Relaxed structures from a DFT study of Ru(PF3) adsorbed on Al-terminated RuAl(100)

They can include metastable forms and reference structures, such as a clean host or a free molecule. Learned potentials proposed many of the starting structures, and made any amorphous part.

A slab (Al48F3PRu37), relaxed in rev-vdW-DF2 with the first 48 atoms held:
89
Lattice="10.7907 0 0 -4.1503 9.9606 0 0 0 27.5" pbc="T T F"
Al 0 0 6
Al 4.15 0.83 6
Al 8.3 1.66 6
Al 1.66 2.49 6
Al 5.81 3.32 6
Al -0.83 4.15 6
Al 3.32 4.98 6
Al 7.471 5.81 6
Al 0.83 6.64 6
Al 4.98 7.471 6
Al -1.66 8.3 6
Al 2.49 9.131 6
Ru 2.075 0.415 7.496
Ru 6.225 1.245 7.496
Ru -0.415 2.075 7.496
Ru 3.735 2.905 7.496
Ru 7.886 3.735 7.496
Ru 1.245 4.565 7.496
Ru 5.395 5.395 7.496
Ru -1.245 6.225 7.496
Ru 2.905 7.056 7.496
Ru 7.055 7.886 7.496
Ru 0.415 8.716 7.496
Ru 4.565 9.546 7.496
Al 0 0 8.993
Al 4.15 0.83 8.993
Al 8.3 1.66 8.993
Al 1.66 2.49 8.993
Al 5.81 3.32 8.993
Al -0.83 4.15 8.993
Al 3.32 4.98 8.993
Al 7.471 5.81 8.993
Al 0.83 6.64 8.993
Al 4.98 7.471 8.993
Al -1.66 8.3 8.993
Al 2.49 9.131 8.993
Ru 2.075 0.415 10.489
Ru 6.225 1.245 10.489
Ru -0.415 2.075 10.489
Ru 3.735 2.905 10.489
Ru 7.886 3.735 10.489
Ru 1.245 4.565 10.489
Ru 5.395 5.395 10.489
Ru -1.245 6.225 10.489
Ru 2.905 7.056 10.489
Ru 7.055 7.886 10.489
Ru 0.415 8.716 10.489
Ru 4.565 9.546 10.489
Al 4.145 0.832 11.974
Al 8.308 1.642 11.973
Al 1.671 2.494 11.983
Al 5.791 3.32 11.973
Al -0.809 4.151 11.972
Al 3.31 4.976 11.981
Al 7.463 5.83 11.972
Al 0.831 6.639 11.975
Al 4.98 7.482 11.982
Al -1.662 8.301 11.975
Al 2.493 9.127 11.974
Al 6.64 9.95 11.981
Ru 7.888 3.738 13.367
Ru 2.077 0.413 13.536
Ru 6.23 1.253 13.502
Ru -0.421 2.076 13.52
Ru 5.398 5.391 13.518
Ru -1.254 6.214 13.514
Ru 2.902 7.057 13.536
Ru 0.415 8.716 13.544
Ru 3.763 2.912 13.567
Ru 1.224 4.559 13.561
Ru 7.058 7.863 13.562
Ru 4.561 9.573 13.566
Al 4.164 0.835 14.8
Al 1.664 2.487 14.8
Al 3.318 4.983 14.803
Al 0.817 6.634 14.8
Al 4.976 7.472 14.799
Al -1.661 8.287 14.8
Al 2.489 9.145 14.8
Al -4.147 9.959 14.803
Al 8.277 1.731 14.913
Al 5.888 3.329 14.913
Al -0.885 4.135 14.908
Al 7.476 5.75 14.909
Ru 7.903 3.751 16.287
P 7.859 3.701 18.486
F 8.547 2.499 19.279
F 6.465 3.652 19.261
F 8.503 4.878 19.351

A slab (Al48F3PRu37), relaxed in rev-vdW-DF2 with the first 48 atoms held:
89
Lattice="10.7907 0 0 -4.1503 9.9606 0 0 0 27.5" pbc="T T F"
Al 0 0 6
Al 4.15 0.83 6
Al 8.3 1.66 6
Al 1.66 2.49 6
Al 5.81 3.32 6
Al -0.83 4.15 6
Al 3.32 4.98 6
Al 7.471 5.81 6
Al 0.83 6.64 6
Al 4.98 7.471 6
Al -1.66 8.3 6
Al 2.49 9.131 6
Ru 2.075 0.415 7.496
Ru 6.225 1.245 7.496
Ru -0.415 2.075 7.496
Ru 3.735 2.905 7.496
Ru 7.886 3.735 7.496
Ru 1.245 4.565 7.496
Ru 5.395 5.395 7.496
Ru -1.245 6.225 7.496
Ru 2.905 7.056 7.496
Ru 7.055 7.886 7.496
Ru 0.415 8.716 7.496
Ru 4.565 9.546 7.496
Al 0 0 8.993
Al 4.15 0.83 8.993
Al 8.3 1.66 8.993
Al 1.66 2.49 8.993
Al 5.81 3.32 8.993
Al -0.83 4.15 8.993
Al 3.32 4.98 8.993
Al 7.471 5.81 8.993
Al 0.83 6.64 8.993
Al 4.98 7.471 8.993
Al -1.66 8.3 8.993
Al 2.49 9.131 8.993
Ru 2.075 0.415 10.489
Ru 6.225 1.245 10.489
Ru -0.415 2.075 10.489
Ru 3.735 2.905 10.489
Ru 7.886 3.735 10.489
Ru 1.245 4.565 10.489
Ru 5.395 5.395 10.489
Ru -1.245 6.225 10.489
Ru 2.905 7.056 10.489
Ru 7.055 7.886 10.489
Ru 0.415 8.716 10.489
Ru 4.565 9.546 10.489
Al -0.001 0.013 11.985
Al 4.146 0.837 11.973
Al 8.303 1.657 11.976
Al 1.661 2.472 11.98
Al 5.813 3.321 11.976
Al -0.827 4.129 11.971
Al 3.334 4.987 11.976
Al 7.446 5.809 11.97
Al 0.85 6.642 11.97
Al 4.97 7.468 11.987
Al -1.673 8.321 11.972
Al 2.502 9.129 11.973
Ru -1.252 6.224 13.37
Ru 6.227 1.245 13.545
Ru 3.739 2.904 13.537
Ru 7.903 3.739 13.519
Ru 1.244 4.569 13.491
Ru 7.066 7.894 13.53
Ru 0.412 8.707 13.482
Ru 4.563 9.545 13.542
Ru 2.08 0.388 13.57
Ru -0.419 2.103 13.567
Ru 5.409 5.399 13.553
Ru 2.868 7.045 13.576
Al -0.002 0.01 14.81
Al 4.154 0.806 14.795
Al 8.303 1.668 14.808
Al 1.663 2.499 14.796
Al 5.823 3.33 14.799
Al 3.311 4.975 14.806
Al 7.528 5.822 14.848
Al 4.973 7.466 14.799
Al 2.468 9.122 14.802
Al -0.807 4.239 14.92
Al 0.731 6.623 14.918
Al -1.603 8.227 14.922
Ru -1.191 6.236 16.372
P 0.239 6.517 18.004
F 1.526 5.561 18.127
F 1.074 7.887 18.122
F -0.163 6.443 19.55

A slab (Al48F3PRu37), relaxed in rev-vdW-DF2 with the first 48 atoms held:
89
Lattice="10.7907 0 0 -4.1503 9.9606 0 0 0 27.5" pbc="T T F"
Al 0 0 6
Al 4.15 0.83 6
Al 8.3 1.66 6
Al 1.66 2.49 6
Al 5.81 3.32 6
Al -0.83 4.15 6
Al 3.32 4.98 6
Al 7.471 5.81 6
Al 0.83 6.64 6
Al 4.98 7.471 6
Al -1.66 8.3 6
Al 2.49 9.131 6
Ru 2.075 0.415 7.496
Ru 6.225 1.245 7.496
Ru -0.415 2.075 7.496
Ru 3.735 2.905 7.496
Ru 7.886 3.735 7.496
Ru 1.245 4.565 7.496
Ru 5.395 5.395 7.496
Ru -1.245 6.225 7.496
Ru 2.905 7.056 7.496
Ru 7.055 7.886 7.496
Ru 0.415 8.716 7.496
Ru 4.565 9.546 7.496
Al 0 0 8.993
Al 4.15 0.83 8.993
Al 8.3 1.66 8.993
Al 1.66 2.49 8.993
Al 5.81 3.32 8.993
Al -0.83 4.15 8.993
Al 3.32 4.98 8.993
Al 7.471 5.81 8.993
Al 0.83 6.64 8.993
Al 4.98 7.471 8.993
Al -1.66 8.3 8.993
Al 2.49 9.131 8.993
Ru 2.075 0.415 10.489
Ru 6.225 1.245 10.489
Ru -0.415 2.075 10.489
Ru 3.735 2.905 10.489
Ru 7.886 3.735 10.489
Ru 1.245 4.565 10.489
Ru 5.395 5.395 10.489
Ru -1.245 6.225 10.489
Ru 2.905 7.056 10.489
Ru 7.055 7.886 10.489
Ru 0.415 8.716 10.489
Ru 4.565 9.546 10.489
Al 10.766 -0.001 11.97
Al 4.17 0.831 11.97
Al 8.29 1.657 11.987
Al 1.647 2.511 11.972
Al 5.822 3.318 11.973
Al -0.831 4.163 11.985
Al 3.316 4.987 11.973
Al 7.473 5.807 11.976
Al 0.831 6.622 11.98
Al 4.983 7.471 11.976
Al -1.657 8.279 11.971
Al 2.504 9.137 11.976
Ru 2.068 0.414 13.37
Ru -0.404 2.084 13.531
Ru 3.732 2.896 13.481
Ru 7.883 3.735 13.543
Ru 5.397 5.395 13.545
Ru 2.909 7.054 13.537
Ru 7.073 7.889 13.519
Ru 0.414 8.719 13.492
Ru 6.189 1.235 13.576
Ru 1.25 4.539 13.57
Ru -1.249 6.254 13.567
Ru 4.579 9.549 13.552
Al 0.057 0.011 14.848
Al 8.293 1.655 14.799
Al 5.788 3.311 14.802
Al -0.832 4.161 14.81
Al 3.324 4.957 14.795
Al 7.473 5.818 14.809
Al 0.833 6.649 14.796
Al 4.993 7.48 14.799
Al 2.482 9.126 14.806
Al 4.051 0.813 14.918
Al 1.717 2.418 14.922
Al -1.638 8.39 14.92
Ru 2.129 0.429 16.372
P 3.554 0.739 18.003
F 4.364 2.124 18.114
F 0.707 9.768 18.131
F 3.153 0.666 19.549

A slab (Al48F3PRu37), relaxed in rev-vdW-DF2 with the first 48 atoms held:
89
Lattice="10.7907 0 0 -4.1503 9.9606 0 0 0 27.5" pbc="T T F"
Al 0 0 6
Al 4.15 0.83 6
Al 8.3 1.66 6
Al 1.66 2.49 6
Al 5.81 3.32 6
Al -0.83 4.15 6
Al 3.32 4.98 6
Al 7.471 5.81 6
Al 0.83 6.64 6
Al 4.98 7.471 6
Al -1.66 8.3 6
Al 2.49 9.131 6
Ru 2.075 0.415 7.496
Ru 6.225 1.245 7.496
Ru -0.415 2.075 7.496
Ru 3.735 2.905 7.496
Ru 7.886 3.735 7.496
Ru 1.245 4.565 7.496
Ru 5.395 5.395 7.496
Ru -1.245 6.225 7.496
Ru 2.905 7.056 7.496
Ru 7.055 7.886 7.496
Ru 0.415 8.716 7.496
Ru 4.565 9.546 7.496
Al 0 0 8.993
Al 4.15 0.83 8.993
Al 8.3 1.66 8.993
Al 1.66 2.49 8.993
Al 5.81 3.32 8.993
Al -0.83 4.15 8.993
Al 3.32 4.98 8.993
Al 7.471 5.81 8.993
Al 0.83 6.64 8.993
Al 4.98 7.471 8.993
Al -1.66 8.3 8.993
Al 2.49 9.131 8.993
Ru 2.075 0.415 10.489
Ru 6.225 1.245 10.489
Ru -0.415 2.075 10.489
Ru 3.735 2.905 10.489
Ru 7.886 3.735 10.489
Ru 1.245 4.565 10.489
Ru 5.395 5.395 10.489
Ru -1.245 6.225 10.489
Ru 2.905 7.056 10.489
Ru 7.055 7.886 10.489
Ru 0.415 8.716 10.489
Ru 4.565 9.546 10.489
Al 4.149 0.841 11.987
Al 8.301 1.658 11.976
Al 1.666 2.48 11.973
Al 5.81 3.305 11.976
Al -0.838 4.152 11.973
Al 3.327 4.961 11.97
Al 7.487 5.817 11.981
Al 0.806 6.644 11.972
Al 5.002 7.476 11.971
Al -1.672 8.296 11.985
Al 2.481 9.154 11.97
Al -4.146 9.959 11.976
Ru 2.904 7.062 13.37
Ru 2.075 0.417 13.543
Ru -0.414 2.073 13.545
Ru 7.888 3.732 13.537
Ru 1.252 4.572 13.481
Ru 5.392 5.395 13.492
Ru 0.411 8.702 13.531
Ru 4.569 9.528 13.519
Ru 6.228 1.231 13.553
Ru 3.731 2.943 13.576
Ru -1.219 6.231 13.57
Ru 7.028 7.878 13.566
Al 4.152 0.839 14.799
Al 8.297 1.645 14.799
Al 1.659 2.514 14.802
Al 5.812 3.33 14.806
Al -0.807 4.156 14.795
Al 7.464 5.804 14.796
Al -1.671 8.299 14.81
Al 2.502 9.073 14.848
Al 6.635 9.955 14.809
Al 3.298 5.078 14.918
Al 0.919 6.616 14.922
Al 4.907 7.415 14.92
Ru 2.914 7.001 16.371
P 3.18 5.57 18.005
F 2.216 4.287 18.12
F 4.544 4.729 18.134
F 3.092 5.971 19.551

A slab (Al48F3PRu37), relaxed in rev-vdW-DF2 with the first 48 atoms held:
89
Lattice="10.7907 0 0 -4.1503 9.9606 0 0 0 27.5" pbc="T T F"
Al 0 0 6
Al 4.15 0.83 6
Al 8.3 1.66 6
Al 1.66 2.49 6
Al 5.81 3.32 6
Al -0.83 4.15 6
Al 3.32 4.98 6
Al 7.471 5.81 6
Al 0.83 6.64 6
Al 4.98 7.471 6
Al -1.66 8.3 6
Al 2.49 9.131 6
Ru 2.075 0.415 7.496
Ru 6.225 1.245 7.496
Ru -0.415 2.075 7.496
Ru 3.735 2.905 7.496
Ru 7.886 3.735 7.496
Ru 1.245 4.565 7.496
Ru 5.395 5.395 7.496
Ru -1.245 6.225 7.496
Ru 2.905 7.056 7.496
Ru 7.055 7.886 7.496
Ru 0.415 8.716 7.496
Ru 4.565 9.546 7.496
Al 0 0 8.993
Al 4.15 0.83 8.993
Al 8.3 1.66 8.993
Al 1.66 2.49 8.993
Al 5.81 3.32 8.993
Al -0.83 4.15 8.993
Al 3.32 4.98 8.993
Al 7.471 5.81 8.993
Al 0.83 6.64 8.993
Al 4.98 7.471 8.993
Al -1.66 8.3 8.993
Al 2.49 9.131 8.993
Ru 2.075 0.415 10.489
Ru 6.225 1.245 10.489
Ru -0.415 2.075 10.489
Ru 3.735 2.905 10.489
Ru 7.886 3.735 10.489
Ru 1.245 4.565 10.489
Ru 5.395 5.395 10.489
Ru -1.245 6.225 10.489
Ru 2.905 7.056 10.489
Ru 7.055 7.886 10.489
Ru 0.415 8.716 10.489
Ru 4.565 9.546 10.489
Al 4.139 0.832 11.973
Al 8.313 1.639 11.972
Al 1.67 2.493 11.987
Al 5.79 3.319 11.97
Al -0.805 4.151 11.97
Al 3.306 4.974 11.976
Al 7.467 5.832 11.971
Al 0.828 6.64 11.976
Al 4.979 7.489 11.98
Al -1.663 8.304 11.976
Al 2.494 9.124 11.973
Al 6.641 9.948 11.984
Ru 7.893 3.737 13.37
Ru 2.077 0.415 13.543
Ru 6.229 1.254 13.482
Ru -0.425 2.066 13.53
Ru 5.396 5.392 13.491
Ru -1.263 6.222 13.519
Ru 2.901 7.057 13.537
Ru 0.413 8.716 13.545
Ru 3.772 2.916 13.576
Ru 1.231 4.562 13.553
Ru 7.059 7.857 13.567
Ru 4.561 9.572 13.57
Al 4.173 0.839 14.802
Al 1.668 2.495 14.799
Al -0.887 4.139 14.848
Al 3.329 4.986 14.806
Al 0.817 6.631 14.799
Al 4.977 7.462 14.796
Al -1.663 8.293 14.808
Al 2.487 9.154 14.795
Al 6.643 9.95 14.81
Al 8.243 1.734 14.922
Al 5.909 3.338 14.918
Al 7.447 5.722 14.921
Ru 7.831 3.726 16.372
P 6.4 3.453 18.004
F 5.566 2.083 18.128
F 5.112 4.408 18.122
F 6.801 3.534 19.55
